Relaxed structures: amorphous Sn42In39Mg19 oxide

A learned potential made each cell by melting and quenching, and DFT then relaxed it at 0 K.

A cell of the glass, with its volume free (In14Mg7O60Sn16), relaxed in r2SCAN+rVV10:
97
Lattice="10.7885 0 0 0 10.7885 0 0 0 10.7885" pbc="T T T"
Sn 6.578 2.186 0.057
O 8.128 8.417 0.115
In 10.293 1.599 0.308
O 5.133 9.532 0.27
In 2.948 2.695 0.356
In 8.481 4.636 0.647
O 10.626 7.822 0.575
O 6.56 5.487 0.716
O 4.746 1.722 0.851
O 2.334 9.033 0.907
O 1.362 1.754 1.3
O 4.144 6.614 1.272
Sn 9.388 9.513 1.255
O 8.797 0.661 1.538
O 7.071 2.892 1.87
O 9.888 3.566 1.913
O 1.323 5.765 1.861
In 4.208 8.702 1.911
Sn 1.19 7.839 2.111
O 8.714 6.075 2.203
O 3.191 3.593 2.345
In 6.682 6.51 2.592
O 0.134 9.472 2.7
Mg 8.797 2.194 2.828
In 5.126 2.623 2.812
Sn 3.267 5.549 2.845
O 8.373 9.01 3.028
Sn 1.485 2.288 3.201
Sn 10.259 5.156 3.186
O 5.267 5.127 3.323
O 2.822 7.614 3.317
O 5.705 8.247 3.301
O 5.544 0.568 3.421
O 0.174 6.993 3.794
O 10.622 1.429 3.909
O 3.085 1.47 3.857
O 0.928 4.014 4.001
In 7.323 10.546 4.015
Sn 9.963 8.764 4.361
O 8.119 1.837 4.606
O 9.069 4.945 4.772
O 5.233 2.851 4.885
O 2.975 5.439 4.899
Mg 1.819 7.131 5.139
O 3.576 9.821 5.063
Sn 4.449 0.898 5.216
Mg 4.89 4.966 5.248
In 4.984 8.418 5.407
O 9.066 10.27 5.422
O 0.844 8.841 5.489
Sn 9.893 1.306 5.799
Mg 1.497 4.215 5.836
O 5.86 6.692 5.815
O 9.063 7.778 5.83
O 6.165 10.314 5.791
In 7.162 2.998 6.044
Sn 9.423 5.955 6.48
O 0.703 5.866 6.618
Sn 2.148 9.793 6.638
O 2.974 0.869 6.666
O 0.088 2.888 6.68
O 3 7.858 6.675
O 5.813 4.335 6.892
O 0.352 0.181 7.08
O 5.519 1.741 7.205
O 8.426 4.306 7.202
O 8.365 1.554 7.269
O 2.684 3.69 7.301
Mg 9.598 9.205 7.259
Sn 6.815 0.224 7.63
In 6.43 6.178 7.722
In 1.584 1.834 7.907
In 2.427 6.296 7.929
Sn 4.486 3.347 8.098
O 8.393 6.679 8.116
O 7.963 9.537 8.3
O 5.307 9.668 8.26
O 4.295 5.5 8.446
O 10.663 8.26 8.546
In 9.642 3.473 8.579
O 2.354 9.985 8.772
O 3.385 1.869 9.227
O 0.476 2.573 9.524
O 5.88 7.136 9.495
In 4.158 10.747 9.641
O 6.516 0.603 9.688
O 5.654 3.669 9.749
Mg 9.442 7.183 9.698
O 1.968 7.002 9.77
Sn 6.608 8.97 9.759
Sn 1.127 8.881 9.945
O 10.015 5.218 10.021
O 8.483 2.781 10.26
Sn 4.81 5.618 10.447
O 2.962 4.601 10.475
O 10.603 10.366 10.6
Mg 1.153 5.465 10.692

A cell of the glass, with its volume free (In16Mg7O63Sn16), relaxed in r2SCAN+rVV10:
102
Lattice="10.8679 0 0 0 10.8679 0 0 0 10.8679" pbc="T T T"
O 1.433 2.108 0.045
O 6.83 2.135 0.177
Sn 2.841 3.584 0.204
O 3.53 0.07 0.423
O 9.502 3.798 0.366
O 3.928 5.334 0.546
O 5.147 7.717 0.497
O 1.383 4.932 0.764
O 7.83 6.601 0.843
O 8.594 0.575 1.138
In 4.92 1.488 1.151
Sn 5.838 5.845 1.159
O 10.387 8.695 1.247
O 2.497 7.708 1.292
In 10.576 0.049 1.418
In 4.008 9.299 1.693
In 8.025 2.825 1.805
O 7.381 8.868 1.969
O 3.574 2.968 2.136
In 10.808 4.433 2.128
Sn 8.926 7.599 2.216
O 6.71 4.437 2.29
In 2.851 5.814 2.262
O 5.308 0.073 2.545
O 10.643 6.491 2.616
Sn 0.999 8.195 2.64
Mg 7.358 10.731 2.734
O 2.064 9.893 2.817
O 10.754 1.131 3.119
O 4.897 6.251 3.061
O 9.348 3.686 3.207
O 7.606 1.648 3.513
O 1.742 4.43 3.614
Mg 6.536 8.173 3.768
O 4.612 8.858 3.84
O 8.109 6.907 3.925
O 2.175 7.045 3.917
O 10.436 9.019 3.868
Sn 3.305 3.205 4.236
In 6.704 5.116 4.251
Mg 4.429 10.82 4.334
O 7.459 9.691 4.422
In 0.937 10.711 4.392
O 2.887 1.232 4.65
In 9.38 2.109 4.567
O 5.232 3.45 4.62
Sn 4.042 7.224 4.851
Mg 9.518 7.954 5.327
O 3.416 5.375 5.445
Sn 1.235 5.724 5.397
O 5.951 6.814 5.506
O 7.794 3.934 5.619
O 10.528 4.521 5.565
O 0.098 1.271 5.839
O 5.451 0.583 5.893
O 0.59 7.584 5.987
In 6.328 2.476 6.155
Sn 7.173 10.417 6.165
O 8.265 1.244 6.303
O 2.553 3.24 6.261
O 1.837 10.209 6.283
O 3.657 8.035 6.624
Sn 2.133 1.34 6.715
O 8.871 9.411 6.755
O 8.907 6.692 6.856
Sn 9.101 4.7 6.955
O 1.767 5.797 7.329
In 10.088 0.195 7.51
Sn 3.453 4.68 7.522
Sn 1.854 8.459 7.481
O 6.18 9.323 7.524
O 5.189 3.644 7.569
In 5.731 7.263 7.581
O 3.461 1.244 8.252
O 0.01 9.119 8.281
O 0.894 1.263 8.369
O 7.835 4.069 8.433
Sn 8.963 8.095 8.365
O 6.501 1.324 8.508
O 10.394 4.27 8.487
O 4.351 6.159 8.607
In 4.939 10.639 8.574
O 3.048 9.604 8.856
O 7.256 7.197 9.04
O 9.243 1.229 9.145
O 2.374 4.126 9.191
In 0.875 5.651 9.245
Sn 6.109 3.184 9.32
O 1.794 7.477 9.425
In 10.607 2.637 9.738
O 9.97 6.823 9.7
Sn 2.233 0.434 9.806
O 8.577 9.411 9.867
Sn 7.728 0.421 10.139
In 8.414 5.37 10.057
Mg 3.554 7.083 10.249
Mg 0.251 8.542 10.235
O 4.404 2.611 10.332
O 6.399 4.818 10.413
O 6.029 10.258 10.403
O 0.718 10.376 10.639
Mg 6.94 8.47 10.81

A cell of the glass, with its volume free (In16Mg7O63Sn16), relaxed in r2SCAN+rVV10:
102
Lattice="10.916 0 0 0 10.916 0 0 0 10.916" pbc="T T T"
O 10.897 6.022 0.038
O 2.679 7.007 0.165
Mg 7.415 5.491 0.336
In 3.659 10.713 0.326
O 0.285 0.28 0.427
O 5.424 5.004 0.423
Sn 4.94 2.956 0.597
O 5.428 0.969 0.785
Sn 9.182 2.702 0.791
O 8.346 0.926 0.854
O 0.259 3.213 0.89
O 7.304 7.361 1.142
O 0.923 8.481 1.552
O 4.281 9.257 1.696
O 2.645 0.575 1.95
O 3.675 3.478 2.048
O 8.947 4.263 2.044
Sn 2.879 7.806 2.039
In 0.05 5.226 2.094
O 6.452 3.073 2.169
In 8.748 8.449 2.231
Sn 0.844 10.448 2.23
Mg 6.889 0.927 2.303
Mg 5.893 8.145 2.375
O 7.064 9.873 2.547
O 4.487 6.768 2.596
In 5.184 4.871 2.704
In 2.111 2.399 2.981
O 9.94 6.842 2.96
O 1.7 6.601 3.15
O 0.372 1.248 3.155
O 10.142 9.703 3.216
O 8.455 1.656 3.502
O 1.273 4.169 3.507
O 2.115 9.299 3.504
In 3.832 10.54 3.589
Sn 7.944 3.52 3.762
O 6.927 5.279 3.912
Mg 0.472 8.099 3.894
O 7.597 7.965 4.106
O 5.696 0.588 4.159
O 4.897 8.854 4.334
In 9.932 0.585 4.594
O 2.906 1.255 4.589
Sn 2.484 5.426 4.574
Sn 6.803 9.74 4.597
O 9.589 4.389 4.726
O 4.332 4.674 4.715
In 8.927 6.539 4.816
O 6.653 3.104 5.431
O 10.62 7.528 5.584
O 8.377 10.513 5.605
O 2.788 7.067 5.736
Sn 6.059 5.016 5.829
O 0.412 10.417 5.813
In 5.475 1.456 6.081
O 0.185 2.084 6.126
O 1.684 4.604 6.197
Sn 4.312 8.371 6.247
Sn 1.919 0.839 6.286
Sn 10.63 4.085 6.412
O 7.998 5.67 6.424
O 5.728 6.975 6.396
O 5.852 9.906 6.51
O 3.047 9.989 6.549
O 3.657 1.916 7.018
In 10.34 8.933 7.04
In 1.887 6.375 7.572
In 7.655 10.266 7.591
O 10.812 5.675 7.711
O 8.349 8.299 7.7
O 6.854 1.36 7.783
O 9.294 3.385 7.786
O 6.106 4.768 7.861
Mg 10.411 1.642 7.967
Sn 7.149 6.658 7.954
O 3.52 7.898 8.152
O 1.483 0.52 8.315
O 9.697 10.658 8.272
Mg 7.315 3.289 8.458
O 0.858 8.193 8.513
Sn 2.597 9.691 8.526
In 3.297 3.171 8.599
O 3.199 5.202 8.745
O 1.082 3.147 8.787
O 4.312 10.508 9.285
In 9.905 4.897 9.38
O 6.014 7.505 9.401
In 5.978 0.729 9.618
O 5.413 2.778 9.564
O 8.31 6.279 9.588
O 7.457 10.159 9.794
O 9.924 1.792 9.878
In 4.349 6.438 9.922
O 8.204 3.807 10.349
Mg 7.721 8.15 10.267
Sn 9.387 10.761 10.333
Sn 1.049 1.957 10.386
O 2.061 9.54 10.42
O 3.047 2.063 10.524
Sn 0.726 7.892 10.578
O 9.642 8.818 10.876

A cell of the glass, with its volume free (In14Mg7O60Sn16), relaxed in r2SCAN+rVV10:
97
Lattice="10.6561 0 0 0 10.6561 0 0 0 10.6561" pbc="T T T"
O 5.481 10.352 0.186
O 0.928 7.746 0.388
Sn 7.214 9.38 0.393
O 2.809 0.062 0.49
O 9.949 5.58 0.491
Mg 5.582 6.708 0.469
O 8.662 2.588 0.634
O 0.196 0.183 0.945
O 7.094 5.447 0.985
O 8.971 8.553 1.031
O 3.389 2.607 1.139
O 6.099 2.78 1.304
In 2.602 6.499 1.316
In 10.276 3.785 1.414
In 4.132 9.308 1.41
Sn 1.767 1.43 1.608
O 4.412 5.508 1.72
Sn 10.203 7.142 1.77
O 7.671 0.057 1.915
O 6.109 8.319 1.869
Sn 4.595 3.666 2.363
Mg 7.724 2.025 2.542
In 9.654 10.019 2.512
O 0.911 2.889 2.712
O 1.092 5.952 2.739
O 2.984 8.118 2.746
Sn 7.47 5.289 2.926
O 4.676 10.625 2.961
O 8.87 3.826 3.053
O 0.209 8.485 3.159
O 9.061 6.442 3.304
Sn 6.424 9.754 3.427
O 1.922 0.629 3.484
O 9.754 1.039 3.709
O 6.238 3.825 3.757
O 3.704 3.099 4.032
O 6.913 1.018 4.197
Sn 1.687 7.45 4.202
O 8.232 9.234 4.188
Mg 3.337 10.122 4.321
Mg 10.296 4.997 4.426
O 6.744 6.317 4.467
Sn 0.737 1.896 4.622
O 3.405 6.277 4.917
O 5.347 8.832 4.927
In 5.315 2.047 5.035
O 0.995 3.79 5.277
In 8.922 7.52 5.273
In 8.628 0.453 5.392
O 0.238 6.68 5.362
O 2.21 8.934 5.439
Mg 6.956 4.451 5.593
Sn 5.205 6.982 5.625
In 2.903 4.392 5.654
O 4.323 0.349 5.796
O 8.812 4.951 5.876
O 9.781 2.107 6.043
O 1.563 0.932 6.315
O 9.922 9.362 6.289
O 6.895 2.687 6.523
O 4.122 2.928 6.618
O 5.832 5.424 6.816
O 7.308 7.751 6.765
Mg 5.436 9.632 6.859
O 7.381 10.467 6.948
Sn 1.158 9.563 7.011
Sn 9.327 3.654 7.275
Sn 3.358 1.154 7.368
O 4.566 7.853 7.392
O 3.073 5.057 7.721
Sn 6.94 1.407 8.112
Mg 4.893 4.131 8.059
In 8.735 9.194 8.1
O 5.156 0.512 8.269
O 0.152 4.487 8.298
O 1.581 7.786 8.343
O 2.628 10.15 8.274
Sn 7.052 6.506 8.364
O 8.755 2.216 8.56
O 9.094 7.224 8.574
Sn 3.45 6.809 8.737
O 7.924 4.714 8.795
O 10.618 10.166 8.769
O 3.217 2.294 9.02
In 1.859 3.761 9.221
O 5.964 2.811 9.298
O 5.27 5.712 9.348
In 0.167 6.417 9.319
O 7.996 10.607 9.582
O 6.698 7.89 9.791
In 9.8 1.15 10.039
O 2.16 5.599 10.092
In 1.51 9.478 10.062
In 4.586 1.453 10.433
Sn 7.251 3.786 10.501
O 0.749 2.576 10.615
O 3.784 7.738 10.582

A cell of the glass, with its volume free (In14Mg7O60Sn16), relaxed in r2SCAN+rVV10:
97
Lattice="10.7966 0 0 0 10.7966 0 0 0 10.7966" pbc="T T T"
O 1.641 4.075 0.143
O 9.215 6.068 0.242
Mg 8.717 2.071 0.375
In 3.617 3.505 0.362
O 1.862 10.457 0.591
O 3.869 1.495 0.676
O 10.235 8.712 0.667
O 7.579 9.292 0.837
O 4.82 9.78 0.846
O 1.59 6.809 1.204
O 6.976 1.165 1.423
O 9.899 0.639 1.463
O 9.805 3.29 1.6
Sn 8.862 4.998 1.871
O 4.897 7.257 1.92
Sn 2.908 0.459 2.12
O 4.624 3.857 2.145
Mg 0.055 7.741 2.259
O 7.203 3.916 2.385
In 8.533 10.257 2.534
Sn 5.907 2.332 2.643
In 2.966 7.223 2.626
In 5.864 5.564 2.672
Mg 5.151 9.222 2.73
O 1.643 1.74 2.83
O 7.762 6.487 2.755
Sn 10.541 2.089 3.044
O 3.061 9.45 2.992
O 10.281 5.908 3.067
O 4.503 0.921 3.333
O 9.84 8.967 3.534
O 6.807 9.825 3.643
O 9.013 1.195 3.934
O 1.324 7.551 3.916
O 3.053 5.608 4.239
O 0.24 3.555 4.431
Sn 1.027 5.473 4.384
O 4.742 8.234 4.496
O 6.245 2.319 4.64
In 8.751 6.304 4.628
O 5.816 5.702 4.785
In 2.464 9.174 5.018
O 8.289 4.399 5.222
Sn 6.563 8.83 5.349
O 0.962 10.554 5.384
Mg 7.717 1.149 5.464
In 4.508 1.243 5.504
Sn 10.076 9.402 5.463
O 8.324 7.999 5.642
Sn 4.267 6.609 5.741
O 10.567 5.735 5.901
O 2.854 2.425 6.046
In 6.406 4.069 5.973
O 6.114 10.599 6.265
In 9.831 3.655 6.366
O 2.727 7.636 6.434
O 8.81 10.585 6.35
O 3.466 10.443 6.612
O 0.113 8.303 6.829
Mg 1.646 0.987 6.889
O 5.587 7.896 6.92
O 5.297 2.566 7.11
O 4.432 5.158 7.094
O 7.991 2.3 7.155
O 0.032 2.09 7.26
Sn 3.448 3.451 7.68
Mg 10.43 6.59 7.694
Sn 5.079 9.69 7.843
O 6.878 4.666 7.985
In 9.265 0.805 8.112
In 1.784 8.621 8.062
O 1.956 4.687 8.34
O 9.901 4.613 8.392
O 8.739 7.119 8.618
Sn 6.598 2.66 8.73
O 2.468 2.04 8.77
O 1.228 10.495 8.774
Mg 5.282 5.516 8.91
O 5.08 0.585 9.084
In 0.623 3.171 9.133
O 3.642 8.97 9.117
O 0.817 7.174 9.164
O 6.41 9.086 9.334
O 9.377 9.883 9.328
O 4.805 3.603 9.438
Sn 8.216 5.324 9.389
O 7.575 1.093 9.61
In 3.09 0.296 9.776
O 10.267 1.627 9.911
O 3.835 6.159 10.143
O 7.74 3.567 10.245
Sn 1.867 5.937 10.199
O 6.562 6.39 10.198
Sn 8.645 8.228 10.258
In 5.051 7.849 10.619
Sn 0.015 10.507 10.624
Sn 6.347 10.678 10.67
